Relaxed structures from a DFT study of these cases:
- the reaction HfCp(NMe2)3 → Hf(C5H5)(NMe2)2* + NMe2* (HfCp(NMe2)3 = (cyclopentadienyl)tris(dimethylamido)hafnium) on bare TiN(100)
- (cyclopentadienyl)tris(dimethylamido)hafnium adsorbed on bare TiN(100)
- the reaction HfCp(NMe2)3 → C11H22HfN3* + H* (by C-H scission, with the H going to the surface's N; HfCp(NMe2)3 = (cyclopentadienyl)tris(dimethylamido)hafnium) on bare TiN(100)

They can include metastable forms and reference structures, such as a clean host or a free molecule. Learned potentials proposed many of the starting structures, and made any amorphous part.

A slab (C11H23HfN55Ti52), relaxed in r2SCAN+rVV10 with the first 52 atoms held:
142
Lattice="10.77 0 0 0 10.77 0 0 0 27.5" pbc="T T F"
N 0 0 6
Ti 2.071 0.414 6
N 4.142 0.828 6
Ti 6.214 1.243 6
N 8.285 1.657 6
Ti 10.356 2.071 6
N 1.657 2.485 6
Ti 3.728 2.9 6
N 5.799 3.314 6
Ti 7.87 3.728 6
N 9.942 4.142 6
Ti 1.243 4.557 6
N 3.314 4.971 6
Ti 5.385 5.385 6
N 7.456 5.799 6
Ti 9.527 6.214 6
N 0.828 6.628 6
Ti 2.9 7.042 6
N 4.971 7.456 6
Ti 7.042 7.87 6
N 9.113 8.285 6
Ti 0.414 8.699 6
N 2.485 9.113 6
Ti 4.557 9.527 6
N 6.628 9.942 6
Ti 8.699 10.356 6
Ti 0 0 8.112
N 2.071 0.414 8.112
Ti 4.142 0.828 8.112
N 6.214 1.243 8.112
Ti 8.285 1.657 8.112
N 10.356 2.071 8.112
Ti 1.657 2.485 8.112
N 3.728 2.9 8.112
Ti 5.799 3.314 8.112
N 7.87 3.728 8.112
Ti 9.942 4.142 8.112
N 1.243 4.557 8.112
Ti 3.314 4.971 8.112
N 5.385 5.385 8.112
Ti 7.456 5.799 8.112
N 9.527 6.214 8.112
Ti 0.828 6.628 8.112
N 2.9 7.042 8.112
Ti 4.971 7.456 8.112
N 7.042 7.87 8.112
Ti 9.113 8.285 8.112
N 0.414 8.699 8.112
Ti 2.485 9.113 8.112
N 4.557 9.527 8.112
Ti 6.628 9.942 8.112
N 8.699 10.356 8.112
Ti 2.072 0.416 10.219
N 4.144 0.826 10.227
Ti 6.22 1.214 10.23
N 8.283 1.656 10.236
Ti 10.351 2.064 10.224
N 1.652 2.486 10.234
Ti 3.724 2.901 10.217
N 5.8 3.312 10.23
Ti 7.864 3.76 10.231
N 9.936 4.146 10.235
Ti 1.232 4.557 10.219
N 3.316 4.972 10.232
Ti 5.411 5.406 10.217
N 0.822 6.625 10.229
Ti 2.904 7.041 10.225
Ti 0.385 8.691 10.22
N 2.487 9.112 10.23
Ti 4.596 9.524 10.214
Ti 8.677 10.323 10.246
N 10.763 10.767 10.23
N 7.455 5.81 10.269
Ti 9.494 6.231 10.251
N 4.984 7.46 10.264
N 9.112 8.283 10.257
N 6.634 9.932 10.267
Ti 7.07 7.875 10.415
Ti 0.013 0.024 12.221
Ti 4.125 0.831 12.215
Ti 8.282 1.664 12.218
Ti 1.656 2.489 12.229
Ti 5.783 3.306 12.211
Ti 9.944 4.133 12.224
Ti 3.306 4.959 12.218
Ti 0.855 6.613 12.222
Ti 2.484 9.119 12.204
N 5.364 5.375 12.313
Ti 4.923 7.447 12.265
N 0.449 8.707 12.305
N 4.538 9.527 12.31
N 2.072 0.414 12.393
N 6.197 1.254 12.358
N 10.352 2.075 12.394
N 3.722 2.901 12.387
N 7.86 3.71 12.361
N 1.243 4.551 12.39
Ti 7.438 5.773 12.403
N 9.548 6.197 12.377
N 2.905 7.042 12.411
Ti 9.178 8.295 12.375
Ti 6.607 9.958 12.402
N 8.71 10.379 12.376
N 7.05 7.871 12.711
H 0.755 7.604 14.512
H 0.311 9.838 14.512
H 4.431 0.016 14.608
H 5.758 4.169 14.609
N 9.567 8.376 14.627
H 7.932 0.642 14.688
H 9.227 4.94 14.679
N 7.243 5.694 14.661
N 6.391 9.953 14.66
H 5.128 5.805 14.809
H 10.27 6.378 14.819
H 4.483 9.033 14.803
H 9.45 10.491 14.807
H 6.311 1.276 14.91
H 7.976 3.733 14.916
C 10.576 7.395 15.037
Hf 7.478 7.957 14.966
C 10.121 9.67 15.034
C 5.955 5.147 15.086
C 4.99 9.96 15.082
C 6.971 0.437 15.162
C 8.264 4.762 15.161
H 0.033 7.477 16.106
H 10.357 9.687 16.104
H 7.129 0.448 16.248
H 8.422 4.819 16.244
H 5.907 4.965 16.165
H 4.874 10.106 16.162
H 5.13 7.479 17.159
C 6.188 7.693 17.204
C 7.233 6.748 17.327
C 6.783 8.97 17.321
H 7.115 5.682 17.372
C 8.45 7.428 17.425
C 8.17 8.817 17.422
H 6.26 9.906 17.364
H 9.417 6.965 17.541
H 8.88 9.62 17.536

A slab (C11H23HfN55Ti52), relaxed in r2SCAN+rVV10 with the first 52 atoms held:
142
Lattice="10.77 0 0 0 10.77 0 0 0 27.5" pbc="T T F"
N 0 0 6
Ti 2.071 0.414 6
N 4.142 0.828 6
Ti 6.214 1.243 6
N 8.285 1.657 6
Ti 10.356 2.071 6
N 1.657 2.485 6
Ti 3.728 2.9 6
N 5.799 3.314 6
Ti 7.87 3.728 6
N 9.942 4.142 6
Ti 1.243 4.557 6
N 3.314 4.971 6
Ti 5.385 5.385 6
N 7.456 5.799 6
Ti 9.527 6.214 6
N 0.828 6.628 6
Ti 2.9 7.042 6
N 4.971 7.456 6
Ti 7.042 7.87 6
N 9.113 8.285 6
Ti 0.414 8.699 6
N 2.485 9.113 6
Ti 4.557 9.527 6
N 6.628 9.942 6
Ti 8.699 10.356 6
Ti 0 0 8.112
N 2.071 0.414 8.112
Ti 4.142 0.828 8.112
N 6.214 1.243 8.112
Ti 8.285 1.657 8.112
N 10.356 2.071 8.112
Ti 1.657 2.485 8.112
N 3.728 2.9 8.112
Ti 5.799 3.314 8.112
N 7.87 3.728 8.112
Ti 9.942 4.142 8.112
N 1.243 4.557 8.112
Ti 3.314 4.971 8.112
N 5.385 5.385 8.112
Ti 7.456 5.799 8.112
N 9.527 6.214 8.112
Ti 0.828 6.628 8.112
N 2.9 7.042 8.112
Ti 4.971 7.456 8.112
N 7.042 7.87 8.112
Ti 9.113 8.285 8.112
N 0.414 8.699 8.112
Ti 2.485 9.113 8.112
N 4.557 9.527 8.112
Ti 6.628 9.942 8.112
N 8.699 10.356 8.112
Ti 2.073 0.413 10.219
N 4.143 0.833 10.234
Ti 6.214 1.255 10.22
N 8.283 1.664 10.229
Ti 10.349 2.102 10.22
N 1.655 2.493 10.229
Ti 3.721 2.905 10.223
N 5.803 3.32 10.236
Ti 1.209 4.579 10.246
N 3.312 4.973 10.236
Ti 5.416 5.391 10.231
Ti 2.872 7.034 10.23
N 4.969 7.455 10.23
Ti 7.063 7.845 10.216
Ti 0.411 8.66 10.214
N 2.483 9.111 10.228
Ti 4.558 9.531 10.217
N 6.629 9.94 10.232
Ti 8.698 10.351 10.224
N 10.769 10.769 10.23
Ti 7.888 3.761 10.251
N 9.939 4.144 10.258
N 7.467 5.801 10.268
N 0.819 6.622 10.267
N 9.117 8.271 10.264
Ti 9.532 6.187 10.416
Ti 0.006 0.001 12.204
Ti 4.146 0.829 12.229
Ti 8.27 1.63 12.221
Ti 1.682 2.472 12.221
Ti 5.79 3.311 12.224
Ti 3.319 4.974 12.218
Ti 4.964 7.471 12.211
Ti 2.489 9.13 12.215
Ti 6.617 9.95 12.217
N 10.364 2.036 12.305
N 7.032 7.891 12.312
Ti 9.103 8.332 12.265
N 0.415 8.718 12.311
N 2.071 0.414 12.393
N 6.208 1.243 12.391
N 3.732 2.904 12.395
N 7.854 3.707 12.377
Ti 9.953 4.079 12.376
N 1.266 4.546 12.376
N 5.367 5.396 12.361
Ti 7.433 5.818 12.404
Ti 0.844 6.65 12.402
N 2.912 7.059 12.357
N 4.558 9.534 12.387
N 8.7 10.351 12.41
N 9.528 6.205 12.711
H 9.264 1.729 14.509
H 0.729 2.177 14.503
N 10.033 3.687 14.626
H 5.832 7.509 14.608
H 1.668 8.827 14.614
H 6.603 4.034 14.695
H 2.3 5.326 14.681
N 7.354 6.019 14.664
N 0.839 6.865 14.662
H 8.036 2.982 14.814
H 1.378 3.807 14.813
H 7.47 8.134 14.807
H 10.686 8.77 14.809
H 5.392 5.285 14.907
H 2.932 6.947 14.908
C 9.053 2.677 15.035
C 0.558 3.132 15.032
Hf 9.614 5.777 14.969
C 6.809 7.309 15.085
C 0.844 8.265 15.088
C 6.419 5.002 15.165
C 2.095 6.285 15.159
H 9.133 2.45 16.104
H 0.572 2.888 16.1
H 2.109 6.123 16.244
H 6.628 7.36 16.165
H 0.988 8.378 16.168
H 6.466 4.856 16.251
C 9.363 7.067 17.209
H 9.158 8.127 17.168
C 8.41 6.029 17.325
C 10.635 6.46 17.324
C 9.079 4.805 17.419
C 10.47 5.075 17.419
H 7.345 6.157 17.37
H 0.806 6.975 17.369
H 8.607 3.842 17.529
H 0.497 4.357 17.53

A slab (C11H23HfN55Ti52), relaxed in r2SCAN+rVV10 with the first 52 atoms held:
142
Lattice="10.77 0 0 0 10.77 0 0 0 27.5" pbc="T T F"
N 0 0 6
Ti 2.071 0.414 6
N 4.142 0.828 6
Ti 6.214 1.243 6
N 8.285 1.657 6
Ti 10.356 2.071 6
N 1.657 2.485 6
Ti 3.728 2.9 6
N 5.799 3.314 6
Ti 7.87 3.728 6
N 9.942 4.142 6
Ti 1.243 4.557 6
N 3.314 4.971 6
Ti 5.385 5.385 6
N 7.456 5.799 6
Ti 9.527 6.214 6
N 0.828 6.628 6
Ti 2.9 7.042 6
N 4.971 7.456 6
Ti 7.042 7.87 6
N 9.113 8.285 6
Ti 0.414 8.699 6
N 2.485 9.113 6
Ti 4.557 9.527 6
N 6.628 9.942 6
Ti 8.699 10.356 6
Ti 0 0 8.112
N 2.071 0.414 8.112
Ti 4.142 0.828 8.112
N 6.214 1.243 8.112
Ti 8.285 1.657 8.112
N 10.356 2.071 8.112
Ti 1.657 2.485 8.112
N 3.728 2.9 8.112
Ti 5.799 3.314 8.112
N 7.87 3.728 8.112
Ti 9.942 4.142 8.112
N 1.243 4.557 8.112
Ti 3.314 4.971 8.112
N 5.385 5.385 8.112
Ti 7.456 5.799 8.112
N 9.527 6.214 8.112
Ti 0.828 6.628 8.112
N 2.9 7.042 8.112
Ti 4.971 7.456 8.112
N 7.042 7.87 8.112
Ti 9.113 8.285 8.112
N 0.414 8.699 8.112
Ti 2.485 9.113 8.112
N 4.557 9.527 8.112
Ti 6.628 9.942 8.112
N 8.699 10.356 8.112
Ti 2.046 0.393 10.216
N 4.14 0.827 10.232
Ti 6.225 1.243 10.219
N 8.291 1.653 10.236
Ti 10.362 2.04 10.231
N 1.656 2.487 10.23
Ti 3.731 2.898 10.217
N 5.803 3.313 10.234
Ti 7.876 3.735 10.223
N 9.943 4.144 10.236
Ti 1.235 4.584 10.23
N 3.311 4.973 10.228
Ti 5.384 5.384 10.219
N 7.464 5.801 10.23
Ti 9.55 6.247 10.245
Ti 2.861 7.045 10.214
N 4.969 7.458 10.23
Ti 7.072 7.877 10.22
Ti 4.551 9.528 10.225
N 6.634 9.943 10.229
N 0.822 6.637 10.267
N 9.115 8.287 10.258
N 2.471 9.109 10.264
Ti 8.732 10.338 10.25
N 0.002 10.759 10.269
Ti 0.387 8.694 10.419
Ti 4.151 0.84 12.217
Ti 8.282 1.666 12.224
Ti 1.672 2.492 12.211
Ti 5.8 3.31 12.229
Ti 9.945 4.136 12.218
Ti 3.331 4.967 12.215
Ti 7.443 5.775 12.221
Ti 4.972 7.45 12.205
Ti 6.601 9.956 12.221
N 2.092 0.424 12.312
N 2.919 7.042 12.311
N 7.007 7.863 12.305
Ti 2.533 9.123 12.266
Ti 0.017 0.024 12.404
N 6.214 1.248 12.39
N 10.367 2.089 12.36
N 3.734 2.898 12.388
N 7.874 3.724 12.395
N 1.26 4.544 12.356
N 5.385 5.385 12.393
N 9.517 6.19 12.375
Ti 0.851 6.612 12.402
Ti 9.049 8.274 12.376
N 4.552 9.527 12.41
N 8.678 10.372 12.377
N 0.406 8.698 12.713
H 7.15 6.729 14.506
H 6.703 8.963 14.518
H 1.705 1.63 14.6
H 3.025 5.777 14.614
N 8.661 8.193 14.627
N 0.217 0.107 14.662
H 9.001 0.857 14.695
H 10.295 5.15 14.675
N 1.064 6.611 14.658
H 8.779 6.078 14.811
H 2.972 7.53 14.807
H 7.959 10.19 14.814
H 2.332 10.764 14.809
H 10.252 2.068 14.907
H 1.145 4.519 14.91
C 8.106 6.898 15.033
Hf 10.751 8.614 14.964
C 7.654 9.175 15.039
C 1.506 0.656 15.082
C 2.464 6.604 15.086
C 9.969 1.041 15.164
C 0.482 5.356 15.156
H 7.864 6.883 16.102
H 7.432 9.097 16.109
H 1.556 0.844 16.16
H 0.315 5.346 16.24
H 2.575 6.461 16.166
H 9.825 0.992 16.25
C 1.27 8.866 17.198
H 2.331 9.066 17.151
C 0.657 7.596 17.315
C 0.238 9.824 17.327
H 0.37 0.119 17.372
H 1.168 6.653 17.356
C 10.044 7.768 17.423
C 9.781 9.161 17.429
H 9.323 6.975 17.537
H 8.821 9.637 17.546

A slab (C11H23HfN55Ti52), relaxed in r2SCAN+rVV10 with the first 52 atoms held:
142
Lattice="10.77 0 0 0 10.77 0 0 0 27.5" pbc="T T F"
N 0 0 6
Ti 2.071 0.414 6
N 4.142 0.828 6
Ti 6.214 1.243 6
N 8.285 1.657 6
Ti 10.356 2.071 6
N 1.657 2.485 6
Ti 3.728 2.9 6
N 5.799 3.314 6
Ti 7.87 3.728 6
N 9.942 4.142 6
Ti 1.243 4.557 6
N 3.314 4.971 6
Ti 5.385 5.385 6
N 7.456 5.799 6
Ti 9.527 6.214 6
N 0.828 6.628 6
Ti 2.9 7.042 6
N 4.971 7.456 6
Ti 7.042 7.87 6
N 9.113 8.285 6
Ti 0.414 8.699 6
N 2.485 9.113 6
Ti 4.557 9.527 6
N 6.628 9.942 6
Ti 8.699 10.356 6
Ti 0 0 8.112
N 2.071 0.414 8.112
Ti 4.142 0.828 8.112
N 6.214 1.243 8.112
Ti 8.285 1.657 8.112
N 10.356 2.071 8.112
Ti 1.657 2.485 8.112
N 3.728 2.9 8.112
Ti 5.799 3.314 8.112
N 7.87 3.728 8.112
Ti 9.942 4.142 8.112
N 1.243 4.557 8.112
Ti 3.314 4.971 8.112
N 5.385 5.385 8.112
Ti 7.456 5.799 8.112
N 9.527 6.214 8.112
Ti 0.828 6.628 8.112
N 2.9 7.042 8.112
Ti 4.971 7.456 8.112
N 7.042 7.87 8.112
Ti 9.113 8.285 8.112
N 0.414 8.699 8.112
Ti 2.485 9.113 8.112
N 4.557 9.527 8.112
Ti 6.628 9.942 8.112
N 8.699 10.356 8.112
N 10.766 0 10.227
Ti 2.071 0.417 10.22
N 4.143 0.828 10.232
Ti 6.214 1.233 10.232
N 8.282 1.655 10.235
Ti 10.352 2.071 10.223
N 1.654 2.489 10.236
Ti 3.726 2.907 10.219
N 5.798 3.315 10.23
Ti 7.865 3.756 10.223
N 9.936 4.149 10.236
Ti 1.23 4.562 10.226
N 3.315 4.975 10.238
Ti 5.405 5.402 10.23
N 0.823 6.628 10.239
Ti 2.911 7.045 10.234
Ti 0.388 8.691 10.224
N 2.485 9.113 10.232
Ti 4.577 9.518 10.214
N 6.635 9.93 10.25
Ti 8.693 10.325 10.225
N 7.455 5.802 10.266
Ti 9.497 6.233 10.26
N 4.984 7.456 10.251
N 9.111 8.282 10.265
Ti 7.064 7.854 10.372
Ti 0.004 0.021 12.221
Ti 4.129 0.835 12.22
Ti 8.282 1.657 12.212
Ti 1.655 2.49 12.231
Ti 5.783 3.301 12.223
Ti 9.949 4.133 12.231
Ti 3.303 4.967 12.224
Ti 0.839 6.627 12.233
Ti 2.483 9.126 12.21
N 7.863 3.701 12.319
N 5.368 5.372 12.342
Ti 4.966 7.458 12.276
N 0.437 8.717 12.319
N 4.542 9.539 12.332
Ti 6.623 9.947 12.273
N 8.701 10.373 12.338
N 2.07 0.419 12.387
N 6.207 1.239 12.399
N 10.349 2.074 12.394
N 3.72 2.902 12.388
N 1.243 4.558 12.394
Ti 7.442 5.767 12.394
N 9.547 6.203 12.393
N 2.899 7.051 12.401
Ti 9.136 8.309 12.394
N 7.057 7.859 12.595
H 4.287 8.062 14.4
H 5.796 10.327 14.407
H 6.225 3.644 14.529
H 10.608 10.263 14.53
H 8.508 3.629 14.599
H 0.748 8.175 14.612
N 7.386 5.415 14.701
N 9.434 8.5 14.701
H 5.286 5.14 14.778
H 9.485 5.103 14.765
H 10.548 6.694 14.757
H 8.863 10.54 14.779
C 6.205 4.625 15.048
C 9.697 9.896 15.048
C 8.563 4.613 15.081
Hf 7.51 7.554 15.136
C 10.632 7.732 15.084
C 5.063 8.324 15.111
C 5.85 9.508 15.116
H 6.173 4.367 16.113
H 9.924 10.026 16.114
H 8.63 4.455 16.159
H 0.026 7.722 16.162
C 5.253 7.675 16.358
C 6.518 9.577 16.365
H 4.789 6.75 16.669
H 7.191 10.361 16.684
N 8.412 6.956 16.971
C 6.125 8.463 17.13
H 7.182 5.269 17.315
H 9.484 8.747 17.314
C 7.851 5.944 17.839
C 9.121 7.87 17.84
H 6.46 8.237 18.129
H 8.636 5.337 18.32
H 9.985 7.385 18.324
H 7.267 6.389 18.667
H 8.481 8.236 18.664

A slab (C11H23HfN55Ti52), relaxed in r2SCAN+rVV10 with the first 52 atoms held:
142
Lattice="10.77 0 0 0 10.77 0 0 0 27.5" pbc="T T F"
N 0 0 6
Ti 2.071 0.414 6
N 4.142 0.828 6
Ti 6.214 1.243 6
N 8.285 1.657 6
Ti 10.356 2.071 6
N 1.657 2.485 6
Ti 3.728 2.9 6
N 5.799 3.314 6
Ti 7.87 3.728 6
N 9.942 4.142 6
Ti 1.243 4.557 6
N 3.314 4.971 6
Ti 5.385 5.385 6
N 7.456 5.799 6
Ti 9.527 6.214 6
N 0.828 6.628 6
Ti 2.9 7.042 6
N 4.971 7.456 6
Ti 7.042 7.87 6
N 9.113 8.285 6
Ti 0.414 8.699 6
N 2.485 9.113 6
Ti 4.557 9.527 6
N 6.628 9.942 6
Ti 8.699 10.356 6
Ti 0 0 8.112
N 2.071 0.414 8.112
Ti 4.142 0.828 8.112
N 6.214 1.243 8.112
Ti 8.285 1.657 8.112
N 10.356 2.071 8.112
Ti 1.657 2.485 8.112
N 3.728 2.9 8.112
Ti 5.799 3.314 8.112
N 7.87 3.728 8.112
Ti 9.942 4.142 8.112
N 1.243 4.557 8.112
Ti 3.314 4.971 8.112
N 5.385 5.385 8.112
Ti 7.456 5.799 8.112
N 9.527 6.214 8.112
Ti 0.828 6.628 8.112
N 2.9 7.042 8.112
Ti 4.971 7.456 8.112
N 7.042 7.87 8.112
Ti 9.113 8.285 8.112
N 0.414 8.699 8.112
Ti 2.485 9.113 8.112
N 4.557 9.527 8.112
Ti 6.628 9.942 8.112
N 8.699 10.356 8.112
Ti 2.061 0.413 10.232
N 4.144 0.83 10.23
Ti 6.231 1.223 10.23
Ti 10.347 2.051 10.214
N 1.657 2.485 10.232
Ti 3.735 2.902 10.219
N 5.803 3.313 10.238
Ti 7.873 3.717 10.234
N 9.942 4.143 10.232
Ti 1.246 4.557 10.22
N 3.318 4.974 10.236
Ti 5.39 5.398 10.226
N 7.457 5.804 10.239
Ti 9.52 6.24 10.223
N 0.828 6.632 10.227
Ti 2.9 7.046 10.223
N 4.978 7.462 10.236
Ti 0.383 8.705 10.225
N 2.484 9.116 10.235
Ti 4.585 9.533 10.223
N 10.758 10.763 10.25
N 8.285 1.644 10.252
Ti 7.061 7.9 10.26
N 9.11 8.286 10.264
N 6.63 9.943 10.265
Ti 8.683 10.334 10.375
Ti 4.13 0.844 12.223
Ti 1.663 2.499 12.22
Ti 5.795 3.325 12.224
Ti 9.954 4.145 12.21
Ti 3.318 4.973 12.231
Ti 7.455 5.789 12.233
Ti 0.849 6.624 12.221
Ti 4.962 7.449 12.231
Ti 2.486 9.115 12.212
Ti 0.004 0.004 12.274
N 6.201 1.26 12.341
Ti 8.286 1.663 12.276
N 10.368 2.086 12.332
N 9.546 6.191 12.319
N 0.432 8.697 12.338
N 4.529 9.535 12.32
N 2.068 0.421 12.399
N 3.73 2.908 12.388
N 7.879 3.729 12.402
N 1.248 4.558 12.387
N 5.386 5.385 12.394
N 2.903 7.049 12.394
N 7.031 7.851 12.393
Ti 9.137 8.261 12.392
Ti 6.596 9.956 12.392
N 8.687 10.34 12.598
H 0.394 0.832 14.402
H 8.9 2.342 14.403
H 4.481 0.414 14.529
H 0.316 6.781 14.527
H 8.99 5.88 14.606
H 4.454 8.904 14.608
N 9.329 7.963 14.7
N 6.247 10.015 14.701
H 5.981 1.346 14.78
H 7.516 6.859 14.763
H 5.924 7.918 14.758
H 0.6 8.525 14.776
C 5.462 0.429 15.048
C 10.723 7.693 15.046
C 10.346 0.775 15.112
C 9.163 1.564 15.112
C 8.555 6.767 15.083
C 5.442 8.842 15.083
Hf 8.388 9.89 15.131
H 5.202 0.461 16.114
H 0.083 7.466 16.111
H 8.551 6.599 16.161
H 5.292 8.77 16.162
C 10.418 0.104 16.359
C 8.517 1.372 16.361
H 7.595 1.837 16.676
H 0.432 10.2 16.674
N 7.789 8.99 16.97
C 9.307 0.497 17.128
H 9.576 7.912 17.312
H 6.106 10.226 17.314
C 8.699 8.276 17.837
C 6.78 9.555 17.838
H 9.083 0.16 18.127
H 8.212 7.413 18.32
H 6.171 8.773 18.32
H 9.067 8.914 18.663
H 7.228 10.139 18.665

A slab (C11H23HfN55Ti52), relaxed in r2SCAN+rVV10 with the first 52 atoms held:
142
Lattice="10.77 0 0 0 10.77 0 0 0 27.5" pbc="T T F"
N 0 0 6
Ti 2.071 0.414 6
N 4.142 0.828 6
Ti 6.214 1.243 6
N 8.285 1.657 6
Ti 10.356 2.071 6
N 1.657 2.485 6
Ti 3.728 2.9 6
N 5.799 3.314 6
Ti 7.87 3.728 6
N 9.942 4.142 6
Ti 1.243 4.557 6
N 3.314 4.971 6
Ti 5.385 5.385 6
N 7.456 5.799 6
Ti 9.527 6.214 6
N 0.828 6.628 6
Ti 2.9 7.042 6
N 4.971 7.456 6
Ti 7.042 7.87 6
N 9.113 8.285 6
Ti 0.414 8.699 6
N 2.485 9.113 6
Ti 4.557 9.527 6
N 6.628 9.942 6
Ti 8.699 10.356 6
Ti 0 0 8.112
N 2.071 0.414 8.112
Ti 4.142 0.828 8.112
N 6.214 1.243 8.112
Ti 8.285 1.657 8.112
N 10.356 2.071 8.112
Ti 1.657 2.485 8.112
N 3.728 2.9 8.112
Ti 5.799 3.314 8.112
N 7.87 3.728 8.112
Ti 9.942 4.142 8.112
N 1.243 4.557 8.112
Ti 3.314 4.971 8.112
N 5.385 5.385 8.112
Ti 7.456 5.799 8.112
N 9.527 6.214 8.112
Ti 0.828 6.628 8.112
N 2.9 7.042 8.112
Ti 4.971 7.456 8.112
N 7.042 7.87 8.112
Ti 9.113 8.285 8.112
N 0.414 8.699 8.112
Ti 2.485 9.113 8.112
N 4.557 9.527 8.112
Ti 6.628 9.942 8.112
N 8.699 10.356 8.112
Ti 2.066 0.408 10.223
N 4.138 0.829 10.234
Ti 6.21 1.245 10.217
N 8.285 1.655 10.23
Ti 10.35 2.103 10.231
N 1.651 2.49 10.235
Ti 3.716 2.9 10.22
N 5.801 3.315 10.232
Ti 7.896 3.749 10.216
N 3.307 4.969 10.229
Ti 5.39 5.384 10.225
Ti 2.87 7.035 10.22
N 4.972 7.455 10.229
Ti 7.08 7.867 10.213
Ti 0.392 8.666 10.245
N 2.478 9.111 10.23
Ti 4.558 9.529 10.219
N 6.63 9.94 10.227
Ti 8.706 10.328 10.23
N 10.768 10.769 10.236
N 9.94 4.153 10.268
Ti 1.21 4.574 10.25
N 7.47 5.803 10.264
N 0.827 6.626 10.258
N 9.119 8.275 10.267
Ti 9.554 6.218 10.417
Ti 10.767 0.006 12.218
Ti 4.141 0.832 12.229
Ti 8.269 1.65 12.211
Ti 1.66 2.476 12.223
Ti 5.791 3.303 12.218
Ti 3.341 4.957 12.221
Ti 4.969 7.462 12.204
Ti 2.499 9.138 12.221
Ti 6.61 9.945 12.215
N 7.849 3.718 12.314
Ti 7.408 5.79 12.266
N 2.934 7.05 12.305
N 7.023 7.87 12.308
N 2.067 0.418 12.394
N 6.207 1.244 12.387
N 10.345 2.053 12.36
N 3.727 2.894 12.391
Ti 9.923 4.118 12.404
N 1.263 4.54 12.375
N 5.39 5.386 12.41
Ti 0.892 6.639 12.376
Ti 9.092 8.301 12.402
N 0.425 8.723 12.377
N 4.557 9.527 12.393
N 8.682 10.368 12.357
N 9.536 6.215 12.711
H 3.239 5.946 14.507
H 2.793 8.179 14.518
H 8.247 2.51 14.615
N 1.281 6.715 14.627
H 6.91 9.136 14.597
H 0.944 3.281 14.672
N 9.731 4.038 14.661
N 8.868 8.299 14.659
H 10.416 9.751 14.699
H 7.616 4.146 14.812
H 1.985 4.718 14.808
H 6.957 7.384 14.799
H 1.163 8.829 14.815
H 10.463 2.077 14.92
H 8.795 10.392 14.904
C 2.291 5.733 15.032
Hf 9.959 6.301 14.965
C 1.835 8.008 15.039
C 8.444 3.489 15.089
C 7.466 8.31 15.076
C 10.754 3.106 15.16
C 9.449 9.551 15.164
H 2.518 5.81 16.101
H 2.07 8.02 16.11
H 0.147 3.167 16.242
H 8.398 3.311 16.169
H 7.346 8.46 16.155
H 9.596 9.562 16.251
H 7.614 5.801 17.157
C 8.669 6.029 17.203
C 9.727 5.098 17.322
C 9.247 7.314 17.321
H 9.623 4.031 17.367
C 0.165 5.795 17.423
C 10.635 7.18 17.42
H 8.711 8.243 17.363
H 1.138 5.345 17.539
H 0.565 7.993 17.533
